Relaxed structures: amorphous SiO2/HfO2 with an oxide layer of 75% Ba and 25% In

Each slab has the added oxide between SiO2 below and HfO2 above. Learned potentials melted, quenched and relaxed it. DFT then relaxed only its middle, for up to 12 steps.

A slab (Ba6Hf24In2O105Si24), relaxed in r2SCAN:
161
Lattice="10.5 0 0 0 10.5 0 0 0 30" pbc="T T F"
O 5.884 4.93 5.496
O 6.747 2.186 5.582
O 7.482 9.965 5.648
O 4.007 6.961 5.78
O 6.456 7.503 5.794
O 4.28 2.982 5.945
O 2.08 8.963 5.988
O 2.395 1.121 6.064
O 1.711 3.65 6.148
O 1.597 6.34 6.117
Si 5.82 3.424 6.152
Si 5.43 6.338 6.223
Si 7.099 0.85 6.448
Si 2.645 7.499 6.47
O 8.898 7.745 6.506
Si 7.484 8.54 6.46
Si 2.865 2.581 6.585
O 9.919 5.189 6.567
Si 1.023 4.974 6.759
Si 1.762 10.338 6.819
O 0.201 0.15 7.148
O 5.765 0.5 7.348
Si 9.241 6.435 7.397
O 8.332 1.097 7.468
O 6.34 3.605 7.692
O 5.428 6.012 7.838
O 7.07 8.876 8.008
O 7.943 5.783 8.088
O 2.886 7.628 8.074
O 3.097 2.569 8.184
Si 9.657 0.679 8.278
O 2.472 10.2 8.262
O 1.308 4.886 8.361
Si 6.574 5.019 8.475
O 10.321 6.966 8.518
Si 6.027 9.979 8.598
Si 3.154 8.936 8.996
O 10.076 2.051 9.073
O 4.735 9.194 9.126
Si 0.551 5.697 9.509
O 6.449 0.528 9.737
O 9.28 10.396 9.695
Si 2.925 2.648 9.761
O 3.658 4.084 9.932
O 6.436 4.951 10.062
O 10.031 4.571 10.184
Si 10.4 2.961 10.323
O 3.477 1.276 10.398
O 1.5 2.869 10.536
O 2.77 9.164 10.582
O 1.74 5.934 10.675
Si 3.204 5.152 11.05
O 4.358 6.265 11.157
Si 9.147 0.451 11.291
Si 6.125 0.871 11.279
Si 5.973 5.84 11.385
Si 3.429 10.491 11.428
O 9.617 2.116 11.486
O 5.617 2.376 11.628
O 6.87 7.061 11.73
O 5.023 10.294 11.813
O 7.604 0.631 11.916
O 9.927 10.024 12.262
O 3.353 4.127 12.372
O 5.896 4.692 12.595
O 2.566 0.191 12.721
Si 4.869 3.42 12.726
Ba 1.232 8.434 12.801
Ba 7.992 3.005 13.817
Ba 7.18 8.226 13.891
Ba 1.714 2.279 13.993
O 4.773 2.637 14.09
O 10.412 4.494 14.148
O 9.883 7.316 14.28
Si 9.605 5.767 14.734
O 8.023 5.492 14.797
O 4.795 8.315 15.01
O 2.099 7.541 15.132
O 7.611 0.273 15.185
O 0.332 9.796 15.254
O 9.79 2.151 15.462
Ba 5.003 0.542 15.85
Si 3.504 7.957 15.887
Hf 9.318 0.32 16.073
Hf 0.316 8.001 16.118
O 10.217 5.925 16.297
O 2.015 2.771 16.498
In 0.174 3.767 16.503
O 3.068 9.368 16.645
O 9.1 8.772 16.98
O 3.657 6.856 17.085
Ba 7.628 6.023 17.459
O 9.148 3.828 18.002
O 8.972 0.896 18.061
O 1.208 7.877 18.128
O 6.335 8.106 18.142
O 3.685 0.941 18.218
O 6.401 0.884 18.249
O 6.384 3.941 18.23
O 1.126 0.797 18.308
O 3.675 4.302 18.336
O 1.152 4.466 18.337
Hf 2.505 2.617 18.52
Hf 2.592 5.985 18.526
In 7.701 9.597 18.51
Hf 2.461 9.783 18.498
Hf 7.715 2.506 18.712
O 9.355 6.182 19.555
O 4.028 9.4 19.693
Hf 5.084 0.814 19.822
Hf 10.337 0.809 19.841
Hf 5.167 4.321 19.79
Hf 10.267 4.355 19.812
O 4.012 6.281 19.848
O 9.326 9.451 19.834
Hf 5.396 7.788 19.862
Hf 10.492 7.776 19.881
O 4.018 2.563 20.062
O 9.182 2.53 20.158
O 1.231 2.6 20.202
O 6.512 2.524 20.345
O 6.479 6.034 20.271
O 1.324 6.123 20.29
O 1.31 9.577 20.28
O 6.5 9.628 20.35
O 0.124 0.834 21.946
O 5.375 0.831 21.948
O 0.122 7.82 21.946
O 5.373 7.821 21.944
O 0.12 4.321 21.957
O 5.371 4.321 21.95
O 2.649 0.824 22.137
O 7.899 0.828 22.145
O 2.645 7.818 22.135
O 7.896 7.826 22.142
O 2.645 4.32 22.151
O 7.896 4.325 22.154
Hf 1.529 2.571 22.436
Hf 6.781 2.575 22.438
Hf 1.528 6.069 22.436
Hf 6.781 6.074 22.433
Hf 1.533 9.572 22.423
Hf 6.783 9.576 22.432
Hf 4.115 0.821 23.528
Hf 9.368 0.825 23.531
Hf 4.116 4.319 23.533
Hf 9.364 4.324 23.54
Hf 4.113 7.819 23.523
Hf 9.365 7.824 23.529
O 0.157 2.571 23.91
O 5.405 2.573 23.907
O 0.155 6.076 23.907
O 5.404 6.073 23.9
O 0.156 9.576 23.891
O 2.966 9.569 23.949
O 5.404 9.572 23.895
O 2.965 2.567 23.962
O 8.217 2.574 23.967
O 2.966 6.074 23.959
O 8.215 6.079 23.961
O 8.217 9.575 23.959

A slab (Ba6Hf24In2O105Si24), relaxed in r2SCAN:
161
Lattice="10.5 0 0 0 10.5 0 0 0 30" pbc="T T F"
O 0.84 8.941 5.421
O 9.098 7.178 5.663
O 5.346 7.885 5.74
O 3.725 9.862 5.684
O 8.989 4.465 5.926
O 6.382 10.398 5.875
O 1.665 0.791 5.988
O 8.192 1.866 6.081
O 4.191 5.452 6.117
O 6.791 5.821 6.141
Si 2.143 9.735 6.125
O 2.261 3.598 6.152
Si 9.937 8.491 6.2
Si 5.168 9.394 6.308
O 8.937 9.77 6.29
Si 8.383 5.905 6.41
Si 5.375 6.476 6.539
Si 7.77 0.373 6.589
Si 1.586 2.216 6.75
Si 9.028 3.075 6.778
Si 2.922 4.879 6.944
O 0.037 2.566 6.956
O 1.899 6.135 7.183
O 2.336 8.826 7.486
O 10.449 7.977 7.655
O 5.347 9.317 7.937
O 8.534 5.994 8.035
Si 1.474 7.513 7.963
O 2.355 1.893 8.137
O 5.153 6.781 8.136
O 7.542 0.557 8.184
O 8.458 3.424 8.275
O 3.437 4.273 8.375
Si 8.52 4.809 9.146
Si 5.214 8.133 9.051
Si 2.932 2.97 9.19
Si 8.482 0.509 9.536
O 1.406 7.055 9.543
O 10.108 4.979 9.605
O 9.264 9.603 9.642
O 9.74 1.558 9.857
O 3.908 8.26 9.919
O 3.98 2.145 10.011
O 1.484 3.266 9.969
O 6.452 8.519 10.14
O 7.436 4.851 10.253
Ba 2.623 10.204 10.281
Si 0.251 6.23 10.376
O 7.318 0.522 10.713
Si 0.295 2.462 10.725
O 9.56 7.25 10.69
Si 9.628 8.809 11.038
Ba 5.967 3.17 11.11
Si 6.914 9.508 11.339
O 9.822 3.366 11.663
O 0.473 9.306 11.719
O 1.198 1.662 11.877
O 0.709 5.667 11.87
O 8.327 9.045 12.021
O 3.538 3.153 12.617
O 5.895 9.75 12.589
Si 10.475 4.45 12.671
Si 2.169 2.488 13.036
O 6.68 3.926 13.467
O 1.116 3.706 13.559
O 9.282 4.935 13.657
O 2.376 1.336 14.137
Ba 0.368 10.371 14.051
Si 6.148 9.719 14.242
Si 7.925 4.279 14.329
O 7.308 0.466 14.438
Ba 4.877 2.428 14.662
O 6.72 8.378 14.84
O 4.795 10.239 14.954
O 8.447 2.793 15.099
Ba 2.128 5.998 15.47
Si 7.896 1.307 15.699
O 7.721 5.164 15.683
O 1.733 8.776 15.736
O 3.085 3.737 15.985
O 9.243 0.703 16.344
Ba 8.422 7.605 16.31
In 3.189 10.043 16.295
O 1.328 1.618 16.715
O 6.719 1.581 16.757
O 0.296 4.902 16.774
In 8.974 3.97 16.878
Si 2.598 2.602 16.983
O 3.808 1.447 17.108
Hf 0.001 0.836 18.022
O 4.339 9.692 18.178
O 9.536 9.479 18.265
Hf 5.56 1.049 18.391
O 10.031 2.893 18.418
O 2.277 3.333 18.445
O 7.567 3.712 18.394
O 4.594 6.47 18.492
O 7.105 6.645 18.524
O 1.834 6.563 18.553
O 9.816 6.553 18.555
O 6.853 9.872 18.561
O 1.552 9.987 18.559
O 5.021 3.038 18.724
Hf 0.622 4.812 18.826
Hf 5.853 4.843 18.972
Hf 0.478 8.193 19.015
Hf 5.657 8.204 18.974
O 9.564 1.04 19.884
Hf 8.538 2.907 20.014
Hf 8.309 9.94 20.009
O 4.372 1.062 20.078
Hf 3.377 2.928 20.137
Hf 3.197 6.47 20.083
Hf 8.454 6.48 20.096
Hf 2.996 10.074 20.051
O 9.606 4.702 20.231
O 7.087 1.352 20.323
O 4.365 4.786 20.39
O 4.265 8.287 20.362
O 1.942 1.327 20.544
O 1.844 4.781 20.521
O 7.003 8.225 20.544
O 9.556 8.25 20.456
O 7.051 4.846 20.576
O 1.785 8.265 20.554
O 2.966 3.02 22.193
O 8.215 3.031 22.184
O 2.968 6.526 22.191
O 8.218 6.517 22.184
O 2.964 10.022 22.192
O 8.213 10.019 22.184
O 0.441 3.024 22.379
O 5.688 3.024 22.379
O 0.443 6.525 22.384
O 5.691 6.523 22.377
O 0.438 10.024 22.378
O 5.687 10.024 22.38
Hf 1.558 1.274 22.675
Hf 6.804 1.274 22.667
Hf 1.56 4.774 22.675
Hf 6.811 4.773 22.67
Hf 1.56 8.275 22.677
Hf 6.807 8.274 22.666
Hf 4.226 3.022 23.775
Hf 9.473 3.023 23.768
Hf 4.228 6.522 23.773
Hf 9.473 6.521 23.77
Hf 4.223 10.022 23.775
Hf 9.471 10.022 23.767
O 2.932 1.272 24.146
O 8.181 1.275 24.133
O 2.937 4.775 24.145
O 8.184 4.775 24.145
O 2.934 8.275 24.148
O 8.182 8.271 24.136
O 0.121 1.273 24.197
O 5.374 1.273 24.199
O 0.125 4.771 24.198
O 5.379 4.772 24.197
O 0.123 8.275 24.2
O 5.377 8.272 24.196

A slab (Ba6Hf24In2O105Si24), relaxed in r2SCAN:
161
Lattice="10.5 0 0 0 10.5 0 0 0 30" pbc="T T F"
O 9.739 0.756 5.411
O 1.187 9.284 5.541
O 9.006 8.667 5.739
O 8.738 3.546 5.838
O 8.251 6.157 5.823
Si 10.173 9.781 5.997
O 3.973 8.956 6.14
O 2.245 6.961 6.198
O 6.047 0.08 6.256
Si 9.345 2.083 6.322
O 5.645 2.652 6.348
O 3.972 4.904 6.347
O 6.487 8.022 6.409
Si 2.411 8.58 6.413
Si 8.047 7.609 6.536
Si 8.325 4.835 6.76
Si 5.438 9.182 6.816
O 3.032 2.526 6.866
O 0.265 2.458 6.988
Si 4.377 3.445 6.979
Si 6.451 1.424 7.06
Si 2.793 5.747 7.126
O 8.058 1.578 7.182
Si 1.647 2.975 7.62
O 1.712 4.614 7.598
O 6.914 4.845 7.606
O 10.213 9.863 7.618
O 9.506 5.06 7.872
O 2.159 9.079 7.949
O 8.411 7.379 8.145
O 3.34 6.514 8.439
O 4.755 3.789 8.54
O 0.404 7.352 8.542
O 5.422 9.258 8.459
O 5.941 1.275 8.593
Si 0.667 8.96 8.562
Si 9.608 6.411 8.771
O 1.731 2.239 9.049
Si 6.05 4.673 8.988
Si 5.572 0.001 9.457
O 5.666 6.144 9.554
Si 4.141 6.681 9.869
O 6.834 3.76 10.048
O 0.501 9.315 10.123
O 4.147 0.221 10.183
O 10.139 3.367 10.328
O 9.306 5.933 10.315
Si 1.023 2.485 10.488
O 4.135 8.151 10.578
O 6.708 10.227 10.587
O 3.588 5.688 11.015
O 0.61 1.113 11.2
Si 9.594 4.578 11.261
Si 3.904 9.587 11.332
O 2.003 3.269 11.481
Si 0.883 10.058 11.543
Si 6.731 3.468 11.634
O 2.428 9.724 11.898
O 6.596 1.903 12.059
O 8.224 4.104 12.082
Si 6.482 0.241 12.15
O 5.438 4.202 12.277
O 0.277 5.043 12.262
Ba 8.627 7.915 12.386
Si 4.236 5.398 12.501
O 4.99 10.04 12.485
Si 1.522 4.064 12.84
O 0.027 9.615 12.794
O 7.517 10.142 13.159
O 2.943 4.755 13.322
O 4.944 6.537 13.304
O 0.933 3.188 14.004
Ba 9.407 1.365 14.325
O 7.746 6.622 14.441
O 10.21 7.418 14.453
Ba 6.357 4.618 15.032
In 0.933 9.055 14.99
Ba 5.463 8.445 15.181
O 2.884 8.444 15.29
Si 8.924 7.151 15.402
O 0.792 0.501 15.632
O 7.493 2.243 15.824
O 8.44 8.669 15.954
Ba 2.424 3.32 16.128
O 4.444 6.227 16.924
O 9.153 6.391 16.854
O 5.294 0.19 17.012
O 5.009 3.356 16.971
In 2.586 7.286 16.99
O 0.605 8.311 17.061
Hf 6.347 1.957 17.329
O 1.7 5.448 17.299
O 6.869 5.38 17.325
Hf 9.166 8.321 17.796
Ba 1.67 0.052 18.11
Hf 5.079 5.05 18.355
O 3.482 8.624 18.591
O 7.23 3.344 18.706
Hf 8.281 5.154 18.667
O 6.952 8.7 18.681
O 3.161 3.633 18.812
Hf 5.227 9.971 18.869
O 10.254 4.161 18.972
O 10.051 9.52 19.095
O 6.47 0.993 19.243
Hf 1.671 5.04 19.23
O 8.999 6.997 19.455
O 3.877 0.746 19.68
O 3.679 6.021 19.657
O 6.589 5.887 19.762
O 1.338 1.68 19.974
O 1.292 6.863 20.008
Hf 7.008 7.735 20.43
Hf 3.2 7.796 20.423
O 8.804 1.449 20.518
Hf 3.246 2.445 20.457
Hf 7.084 2.46 20.536
Hf 10.256 2.72 20.53
Hf 10.389 8.266 20.571
O 5.148 8.7 20.774
O 5.119 3.336 20.874
O 1.623 3.952 21.046
O 8.5 3.993 20.989
O 1.684 9.129 21.018
O 8.519 8.882 21.129
O 3.352 2.584 22.65
O 10.327 2.583 22.647
O 3.361 7.836 22.643
O 6.851 7.833 22.648
O 10.342 7.834 22.645
O 6.84 2.582 22.653
O 3.349 5.111 22.846
O 10.344 5.109 22.845
O 3.347 10.363 22.837
O 6.846 10.363 22.845
O 10.342 10.362 22.838
O 6.846 5.112 22.851
Hf 1.594 4.003 23.13
Hf 5.097 3.998 23.139
Hf 8.591 3.997 23.136
Hf 5.098 9.248 23.127
Hf 8.593 9.248 23.129
Hf 1.596 9.252 23.123
Hf 3.344 1.334 24.231
Hf 6.842 1.335 24.238
Hf 10.339 1.335 24.23
Hf 3.352 6.589 24.231
Hf 6.85 6.588 24.238
Hf 10.348 6.587 24.232
O 1.593 0.194 24.648
O 1.586 2.633 24.597
O 5.091 2.631 24.616
O 8.585 2.632 24.614
O 1.603 7.887 24.595
O 5.102 7.885 24.606
O 8.598 7.884 24.608
O 5.089 0.188 24.654
O 8.594 0.189 24.656
O 1.598 5.447 24.654
O 5.097 5.443 24.663
O 8.601 5.441 24.66

A slab (Ba6Hf24In2O105Si24), relaxed in r2SCAN:
161
Lattice="10.5 0 0 0 10.5 0 0 0 29" pbc="T T F"
O 8.508 2.124 5.139
O 0.157 7.94 5.107
O 2.84 7.321 5.189
O 8 7.351 5.15
O 0.565 1.267 5.294
O 2.162 9.77 5.303
O 5.884 2.443 5.379
O 5.411 6.386 5.354
O 3.276 1.653 5.51
O 7.429 4.682 5.507
O 9.048 9.944 5.505
Si 1.643 8.293 5.686
Si 9.534 1 5.772
Si 7.337 3.072 5.813
Si 6.974 6.236 5.826
Si 9.2 8.319 5.756
Si 1.981 0.748 5.919
Si 3.934 6.487 6.048
Si 4.66 1.943 6.329
O 3.195 5.057 6.274
O 4.979 0.571 7.144
O 1.437 8.235 7.283
O 9.583 1.3 7.376
O 7.467 2.858 7.421
O 4.41 3.12 7.418
O 7.012 6.582 7.427
O 9.196 7.953 7.359
O 4.149 7.168 7.49
O 1.915 0.639 7.564
Si 3.121 4.091 7.561
O 1.792 3.168 7.694
O 7.395 0.229 7.991
Si 8.22 1.629 8.179
Si 2.732 7.699 8.159
Si 5.835 0.018 8.397
Si 8.152 7.243 8.387
Si 1.863 1.843 8.656
O 2.95 5.184 8.847
O 8.972 6.042 9.122
O 5.427 9.17 9.147
O 3.215 1.899 9.498
O 7.711 8.261 9.507
O 5.804 1.216 9.591
O 2.502 8.172 9.598
O 0.668 1.515 9.697
O 8.353 1.761 9.755
O 0.809 5.547 10.294
Si 2.378 5.173 10.446
Si 9.715 5.778 10.542
Si 6.477 8.774 10.453
O 5.014 3.65 10.58
Si 7.047 1.255 10.662
Si 3.813 2.675 10.82
O 10.129 9.842 11.004
Si 0.314 0.831 11.148
O 9.023 4.418 11.123
O 7.035 10.187 11.146
O 2.53 3.743 11.164
O 3.15 6.402 11.249
Si 2.708 8.005 11.246
O 5.955 7.669 11.415
O 9.521 7.101 11.482
O 3.576 9.309 11.575
O 4.023 1.508 11.945
O 7.321 2.328 11.871
O 1.639 0.591 12.029
O 9.91 1.915 11.969
O 1.318 8.088 12.025
Si 10.219 8.533 12.045
Ba 6.107 5.211 12.059
Si 8.805 3.12 12.159
Si 3.17 0.191 12.46
O 9.706 8.88 13.49
O 8.745 3.714 13.608
O 3.361 10.314 13.961
O 5.159 4.648 14.348
Ba 8.801 0.981 14.775
Ba 8.714 6.362 14.769
Ba 1.389 9.183 15.422
In 4.961 6.289 15.544
In 5.162 2.976 15.571
Ba 1.43 4.005 15.557
Ba 5.292 9.738 15.615
O 6.658 1.637 15.8
O 6.674 7.379 15.788
O 0.031 1.993 15.938
O 3.315 2.278 15.946
O 0.095 6.986 15.922
O 3.381 7.484 15.878
O 8.612 0.547 17.564
O 8.568 5.825 17.578
O 5.061 5.852 17.589
O 1.657 0.54 17.656
O 5.046 0.633 17.734
O 5.27 3.196 17.682
O 1.704 5.785 17.696
O 8.625 8.337 17.729
O 8.586 3.072 17.778
O 1.6 8.352 17.818
O 5.125 8.406 17.839
O 1.581 3.111 17.868
Hf 10.357 7.01 17.933
Hf 3.275 1.787 18.023
Hf 6.929 1.781 18.023
Hf 10.341 1.808 17.96
Hf 6.925 7.117 18.02
Hf 3.301 7.101 18.074
Hf 8.608 4.452 19.241
Hf 8.646 9.689 19.246
Hf 1.62 4.494 19.322
Hf 5.13 4.475 19.276
Hf 1.587 9.732 19.309
Hf 5.091 9.764 19.33
O 10.349 0.346 19.448
O 6.843 5.615 19.431
O 10.348 5.576 19.417
O 6.893 0.336 19.457
O 3.331 0.351 19.549
O 3.417 5.62 19.526
O 3.431 3.071 19.669
O 6.844 3.06 19.714
O 10.338 3.074 19.716
O 3.351 8.327 19.732
O 6.903 8.314 19.711
O 10.35 8.313 19.704
O 1.619 4.211 21.399
O 5.116 4.218 21.396
O 8.618 4.212 21.394
O 1.62 9.46 21.398
O 5.117 9.467 21.394
O 8.614 9.463 21.395
O 1.617 1.682 21.59
O 5.116 1.69 21.588
O 8.618 1.685 21.59
O 1.617 6.932 21.592
O 5.117 6.94 21.595
O 8.617 6.935 21.585
Hf 3.366 2.803 21.88
Hf 6.867 2.804 21.877
Hf 10.368 2.799 21.88
Hf 10.368 8.049 21.877
Hf 3.365 8.052 21.882
Hf 6.868 8.054 21.878
Hf 1.616 0.213 22.982
Hf 5.116 0.217 22.978
Hf 8.616 0.214 22.98
Hf 1.616 5.463 22.983
Hf 5.116 5.466 22.983
Hf 8.616 5.465 22.977
O 10.365 9.419 23.349
O 3.366 1.362 23.406
O 6.866 1.364 23.403
O 10.367 1.361 23.409
O 3.368 4.171 23.355
O 6.867 4.171 23.351
O 10.367 4.169 23.351
O 3.365 6.612 23.41
O 6.87 6.614 23.405
O 10.364 6.612 23.406
O 3.368 9.421 23.355
O 6.867 9.421 23.353

A slab (Ba6Hf24In2O105Si24), relaxed in r2SCAN:
161
Lattice="10.5 0 0 0 10.5 0 0 0 30" pbc="T T F"
O 2.934 7.616 5.351
O 2.021 5.082 5.504
O 2.283 10.496 5.719
O 10.009 3.853 5.87
O 4.697 5.555 5.909
Si 3.159 6.142 6.035
O 1.854 2.555 6.124
O 7.084 4.106 6.125
Si 2.674 8.983 6.233
Si 1.091 3.98 6.303
O 6.705 0.15 6.483
Si 2.622 1.268 6.703
O 4.266 1.364 6.691
Si 8.585 3.684 6.716
O 9.384 10.019 6.68
Si 6.032 5.204 6.799
O 4.204 9.258 6.81
Si 5.177 0.056 7.09
O 8.49 2.088 7.06
O 6.965 6.523 7.052
O 1.292 8.655 7.064
Si 8.154 0.487 7.211
O 9.471 7.399 7.283
Si 10.236 8.835 7.476
O 2.877 6.383 7.622
O 1.141 4.42 7.869
O 8.774 4.814 7.897
Si 8.352 6.4 7.915
O 2.164 1.002 8.263
O 5.543 4.683 8.273
Si 2.068 5.465 8.685
O 5.476 10.496 8.653
O 8.065 0.122 8.789
O 10.206 9.215 9.056
O 7.993 6.774 9.427
O 3.255 4.649 9.516
Si 4.878 4.832 9.739
O 1.133 6.237 9.734
Si 2.15 1.142 9.869
Si 9.069 10.028 9.89
Si 5.137 0.561 10.149
O 3.733 1.449 10.237
O 0.935 2.217 10.188
O 8.568 2.979 10.423
O 5.787 3.776 10.56
O 5.024 6.228 10.571
O 1.792 10.235 10.594
O 6.432 1.37 10.673
O 8.366 8.917 10.845
O 9.522 0.675 10.934
Si 8.303 7.289 10.901
Si 9.963 2.269 10.964
Si 7.028 2.837 11.116
O 5 9.817 11.163
Si 0.784 6.46 11.298
O 9.675 6.637 11.438
O 1.532 7.81 11.774
O 7.156 6.916 11.956
Si 1.607 9.44 12.007
Si 5.536 6.519 12.106
O 1.216 5.255 12.286
O 10.303 2.968 12.379
O 7.135 3.017 12.674
O 4.776 7.805 12.72
Si 4.601 9.416 12.699
O 2.989 9.675 12.861
O 0.449 9.915 12.96
O 5.46 5.347 13.147
Si 0.927 3.869 13.214
Ba 8.235 9.938 13.375
O 2.254 3.033 13.466
Ba 4.82 3.122 13.879
O 5.365 10.169 13.87
Ba 8.092 5.208 14.164
O 9.249 7.568 14.379
O 0.201 4.434 14.556
Ba 1.698 0.71 14.825
Ba 1.32 7.126 14.787
O 8.369 1.26 14.901
O 6.833 7.064 16.113
O 10.39 9.784 16.187
O 5.577 4.67 16.269
O 2.199 5.075 16.321
In 8.791 8.033 16.275
O 2.498 9.126 16.299
O 0.189 2.201 16.358
Hf 9.101 0.937 16.584
Ba 5.135 9.45 16.605
Hf 0.501 4.113 16.737
O 9.741 5.745 16.853
O 7.77 9.779 17.031
Si 6.22 5.976 17.117
O 4.785 1.573 17.337
O 7.848 2.269 17.625
Hf 5.974 3.191 17.671
Hf 1.142 9.213 17.748
O 7.308 5.057 17.938
In 3.238 5.487 18.052
O 5.066 6.643 18.123
O 1.97 7.244 18.218
O 9.731 7.992 18.192
O 1.805 3.39 18.406
O 2.14 0.371 18.56
O 4.297 3.793 18.603
O 9.961 0.239 18.709
O 9.887 3.965 18.685
Hf 9.025 6.014 18.776
Hf 3.422 1.943 18.883
O 7.459 7.358 19.062
Hf 8.251 9.462 19.116
Hf 8.397 2.74 19.516
O 6.446 3.234 19.642
O 6.121 9.524 19.644
O 0.991 9.013 19.957
O 7.81 0.885 20.125
Hf 1.005 3.892 20.166
Hf 1.676 7.215 20.192
Hf 5.803 7.587 20.235
Hf 0.772 0.446 20.327
O 2.633 5.299 20.278
O 0.052 5.851 20.275
O 4.607 1.44 20.485
O 2.139 2.065 20.577
O 3.669 8.087 20.585
O 10.082 2.217 20.693
O 8.217 4.639 20.673
O 8.716 9.008 20.857
Hf 6.217 0.282 21.356
O 5.227 5.903 21.396
Hf 6.253 4.066 21.516
O 7.583 7.058 21.797
O 7.091 2.377 22.098
O 5.698 8.673 22.064
O 2.171 10.482 22.063
O 1.806 3.837 22.188
O 2.025 7.097 22.203
O 10.181 10.456 22.186
Hf 3.382 1.845 22.325
Hf 9.021 5.525 22.442
O 10.067 7.315 22.44
Hf 8.988 1.702 22.477
O 4.43 3.663 22.477
Hf 3.325 5.458 22.502
Hf 3.613 8.882 22.511
O 4.609 0.306 22.749
O 9.676 3.621 22.681
O 7.681 0.118 22.845
Hf 8.684 8.825 22.848
O 7.112 5.038 23.222
Hf 6.238 6.902 23.301
O 4.243 7.048 23.563
Hf 0.989 0.055 23.775
Hf 0.813 3.67 23.882
Hf 0.927 7.208 23.901
O 2.201 1.887 23.988
O 2.282 8.933 24.141
O 10.197 1.705 24.169
O 2.194 5.312 24.211
O 10.217 5.496 24.222
O 7.514 8.028 24.253
O 10.255 8.965 24.326

A slab (Ba6Hf24In2O105Si24), relaxed in r2SCAN:
161
Lattice="10.5 0 0 0 10.5 0 0 0 30" pbc="T T F"
O 0.076 7.246 5.324
O 2.615 6.814 5.5
O 3.907 4.44 5.904
O 7.717 6.801 5.853
O 5.443 2.107 5.99
O 6.523 4.466 6.041
O 1.752 9.341 5.966
O 5.176 6.732 6.142
Si 1.427 7.761 6.075
O 3.986 0.092 6.15
Si 3.738 6.014 6.332
Si 9.23 7.217 6.253
O 6.92 10.473 6.336
O 9.103 8.836 6.439
Si 5.208 3.607 6.467
Si 6.545 5.991 6.609
Si 5.449 0.635 6.67
Si 2.524 10.424 6.897
O 1.488 1.186 7.123
Si 8.323 10.082 7.106
O 9.348 0.839 7.308
O 10.342 3.313 7.337
O 9.539 5.99 7.297
O 1.266 7.563 7.692
Si 0.108 1.765 7.818
O 3.376 6.123 7.917
O 5.057 3.62 8.084
Si 10.142 4.735 8.118
O 5.37 0.556 8.289
O 6.45 5.825 8.26
O 2.964 9.984 8.416
O 7.96 9.428 8.533
O 1.083 5.178 8.728
Si 2.001 6.512 8.688
Si 5.653 4.68 9.147
Si 4.172 0.146 9.295
O 0.182 1.806 9.447
O 9.203 4.625 9.425
O 3.87 1.468 10.117
O 6.678 3.776 10.052
O 2.586 7.136 10.057
Si 8.155 9.355 10.145
O 4.751 5.454 10.258
O 9.737 8.93 10.268
O 4.19 9.425 10.397
O 7.891 0.427 10.583
Si 9.692 5 10.926
Si 0.334 2.191 11.014
O 10.416 6.455 11.038
Si 3.042 8.383 11.016
O 3.252 3.672 11.169
O 7.357 8.448 11.206
O 0.195 3.777 11.331
Si 0.062 8.076 11.358
O 1.51 8.882 11.357
Si 3.271 2.103 11.489
O 1.717 1.614 11.598
Si 7.058 3.878 11.619
Si 4.284 4.784 11.687
O 8.342 4.877 11.844
Si 8.227 1.036 12.038
O 9.815 1.4 12.011
O 7.411 2.425 12.243
O 5.729 4.381 12.395
O 3.71 8.242 12.46
O 4.031 1.749 12.805
O 3.525 5.565 12.852
O 10.08 8.266 12.878
O 7.879 0.028 13.232
Ba 5.232 10.266 13.195
In 8.084 8.372 13.293
In 4.702 6.933 13.688
Ba 0.94 10.338 13.896
O 6.66 7.158 14.05
O 3.428 0.065 15.091
O 4.469 8.065 15.412
O 8.764 8.464 15.43
O 1.866 8.535 15.561
O 9.587 0.561 15.694
Si 3.31 9.132 15.875
Si 8.954 9.772 16.41
Ba 8.72 2.844 16.542
Ba 0.35 6.932 16.643
Ba 6.596 7.296 16.738
Ba 3.493 1.709 17.085
O 0.137 4.265 17.148
O 7.465 9.993 17.139
O 7.047 4.77 17.272
O 3.689 9.536 17.409
O 9.986 9.256 17.585
O 2.069 3.206 18.934
O 5.119 3.322 18.944
O 9.398 6.186 18.859
O 5.192 0.682 19.012
O 5.092 5.881 19.049
O 1.837 0.538 19.094
O 8.865 0.805 19.099
O 8.71 3.563 19.118
Hf 0.141 4.486 19.076
O 1.897 5.786 19.07
O 1.769 8.547 19.101
Hf 6.825 4.52 19.157
Hf 7.076 10.122 19.155
O 5.599 8.647 19.42
Hf 3.542 9.67 19.422
Hf 0.077 9.782 19.436
Hf 3.508 4.498 19.552
O 8.318 8.711 19.765
Hf 1.814 1.905 20.613
Hf 5.269 1.933 20.637
Hf 8.804 2.091 20.623
O 0.131 3.055 20.645
Hf 8.993 7.033 20.587
Hf 1.76 7.146 20.601
Hf 5.206 7.101 20.625
O 6.941 3.099 20.779
O 7.089 6.038 20.834
O 3.527 8.243 20.858
O 0.078 8.316 20.866
O 7.005 0.558 21.034
O 3.555 3.084 21.003
O 3.574 0.512 21.071
O 0.087 0.573 21.094
O 0.133 5.752 21.096
O 3.562 5.775 21.129
O 1.829 6.944 22.736
O 5.312 6.945 22.737
O 8.822 6.939 22.734
O 1.825 1.697 22.755
O 5.316 1.697 22.755
O 8.822 1.692 22.753
O 1.824 4.415 22.948
O 5.324 4.416 22.948
O 8.823 4.41 22.939
O 1.826 9.669 22.938
O 5.322 9.669 22.938
O 8.824 9.665 22.931
Hf 0.075 0.282 23.231
Hf 3.574 0.288 23.235
Hf 7.074 0.283 23.23
Hf 0.074 5.526 23.222
Hf 3.573 5.532 23.227
Hf 7.074 5.527 23.222
Hf 1.823 2.945 24.342
Hf 5.323 2.946 24.342
Hf 8.824 2.943 24.338
Hf 1.826 8.192 24.323
Hf 5.322 8.194 24.323
Hf 8.824 8.191 24.318
O 0.073 1.645 24.71
O 7.074 1.647 24.708
O 3.573 1.65 24.718
O 0.075 6.895 24.69
O 3.572 6.9 24.701
O 7.072 6.898 24.688
O 0.072 9.336 24.748
O 7.076 9.338 24.75
O 0.07 4.09 24.76
O 3.574 4.095 24.761
O 7.077 4.092 24.761
O 3.574 9.342 24.754
